Relaxed surfaces of Cu3AsS4 (I-42m)

Miller indices refer to the conventional cell with roughly a = 5.3 Å, c = 10.4 Å. A slab's termination, or an adsorbate's site, needn't be the most stable one. Unless it was free, the lattice is the bulk crystal's, which may come from another functional.

A (102) slab (6 As, 18 Cu and 24 S atoms), relaxed in r2SCAN:
48
Lattice="5.2601 0 0 0 14.8496 0 0 0 23.4558" pbc="T T F"
S 1.475 3.728 6.935
As 2.838 9.241 6.937
S 1.344 7.563 7.041
S 1.386 10.967 7.026
S 1.218 14.75 7.166
Cu 2.289 5.638 7.493
Cu 2.261 1.836 7.592
Cu 2.292 12.851 7.65
Cu 0.184 3.723 8.737
S 4.014 1.899 8.926
S 4.017 5.533 8.893
Cu 0.041 7.459 8.905
Cu 0.09 11.01 8.862
S 3.928 9.26 8.988
S 4.024 12.873 8.985
As 5.246 14.798 8.984
Cu 2.672 1.85 10.77
S 1.315 3.694 10.759
As 2.672 5.519 10.779
S 1.351 7.373 10.802
Cu 2.625 9.237 10.819
S 1.32 11.081 10.807
Cu 2.648 12.959 10.807
S 1.343 14.843 10.836
S 3.973 1.785 12.62
Cu 0.018 3.669 12.649
S 3.95 5.547 12.648
Cu 5.255 7.391 12.637
S 3.981 9.255 12.654
As 0.042 11.108 12.677
S 3.945 12.934 12.697
Cu 0.042 14.778 12.686
As 2.616 1.83 14.472
S 1.394 3.754 14.471
S 1.298 7.368 14.468
S 1.384 14.729 14.529
Cu 2.72 5.618 14.594
Cu 2.671 9.169 14.551
S 1.387 11.095 14.562
Cu 2.814 12.905 14.719
Cu 4.922 3.777 15.806
Cu 4.891 14.791 15.863
Cu 4.919 10.99 15.963
S 3.848 1.878 16.289
S 4.016 5.661 16.43
S 3.974 9.065 16.414
As 0.208 7.387 16.519
S 4.105 12.9 16.521

A (110) slab (3 As, 9 Cu and 12 S atoms), relaxed in r2SCAN with the first 8 atoms held:
24
Lattice="6.426 0 0 -2.1202 6.0661 0 0 0 23.4623" pbc="T T F"
Cu 0 0 10.789
S 0.015 2.299 10.789
As 2.153 3.033 10.789
S 2.141 5.293 10.789
Cu 3.213 0 12.649
S 3.228 2.27 12.626
Cu -1.06 3.033 12.649
S -1.045 5.303 12.673
As -2.01 5.988 6.92
S -0.049 2.187 7.013
S 2.225 5.391 7.013
Cu 1.846 3.251 7.516
S 3.273 2.238 8.949
Cu -1.028 3.043 8.853
S -1.076 5.325 8.935
Cu 1.094 6.033 8.853
S 0.063 2.269 14.489
S 2.184 5.258 14.489
As -2.105 6.055 14.531
Cu 2.287 2.938 14.675
Cu 2.986 0.301 15.852
Cu 5.007 3.148 15.852
S -1.051 5.307 16.313
S 3.167 2.313 16.617

A (112) slab (4 As, 12 Cu and 16 S atoms), relaxed in r2SCAN with the first 16 atoms held:
32
Lattice="6.426 0 0 0 7.439 0 0 0 24.0121" pbc="T T F"
S 4.285 0 10.103
S 1.045 1.883 10.113
S 4.258 3.719 10.142
S 1.045 5.556 10.113
Cu 2.12 0 10.876
Cu 5.333 1.86 10.876
As 2.12 3.719 10.876
Cu 5.333 5.579 10.876
S 5.318 1.836 13.146
S 2.132 3.719 13.136
S 5.318 5.603 13.146
S 2.105 0 13.175
As 6.393 0 13.909
Cu 3.18 1.86 13.909
Cu 6.393 3.719 13.909
Cu 3.18 5.579 13.909
S 6.37 0 7.114
S 3.22 1.813 7.079
S 0.012 3.719 7.111
S 3.22 5.625 7.079
As 4.258 0 7.824
Cu 1.033 1.886 7.776
Cu 4.347 3.719 7.78
Cu 1.033 5.553 7.776
S 0.019 0 16.232
S 3.203 1.934 16.229
S 6.256 3.719 16.226
S 3.203 5.505 16.229
Cu 4.247 0 16.424
Cu 1.043 1.929 16.423
Cu 1.043 5.51 16.423
As 4.227 3.719 17.253

A (111) slab (6 As, 18 Cu and 24 S atoms), relaxed in r2SCAN with the first 20 atoms held:
48
Lattice="7.439 0 0 -3.7195 11.1207 0 0 0 24.2372" pbc="T T F"
As 0 4.938 10.157
Cu 3.719 4.938 10.157
S 0 0.612 10.62
S 3.719 0.628 10.575
Cu 1.86 1.847 11.033
Cu 5.579 1.847 11.033
S -1.883 8.634 11.468
S 1.883 8.634 11.468
Cu 0 9.877 11.909
As 3.719 9.877 11.909
S 0 5.566 12.328
S 3.719 5.551 12.372
Cu -1.86 6.785 12.786
Cu 1.86 6.785 12.786
S 1.883 2.452 13.221
S 5.556 2.452 13.221
Cu 0 3.694 13.662
As 3.719 3.694 13.662
S 0 10.489 14.125
S 3.719 10.505 14.081
S 0 1.721 6.871
S 3.719 1.704 7.171
Cu 1.751 2.465 7.89
Cu 5.688 2.465 7.89
S -1.822 9.823 7.981
S 1.822 9.823 7.981
Cu 0 0.033 8.306
As 0 10.988 8.417
S 0 6.739 8.892
S 3.719 6.759 8.903
Cu -1.906 7.941 9.257
Cu 1.906 7.941 9.257
S 1.865 3.694 9.711
S 5.574 3.694 9.711
Cu 1.858 0.613 14.623
Cu 5.581 0.613 14.623
Cu 3.719 8.449 14.876
S -1.773 7.418 15.006
S 1.773 7.418 15.006
As 0 8.795 15.649
Cu -1.794 5.369 15.785
Cu 1.794 5.369 15.785
S 0 4.141 15.913
S 3.719 4.28 15.902
Cu 3.719 2.143 16.653
S 1.759 1.091 16.824
S 5.68 1.091 16.824
As 0 2.375 17.437
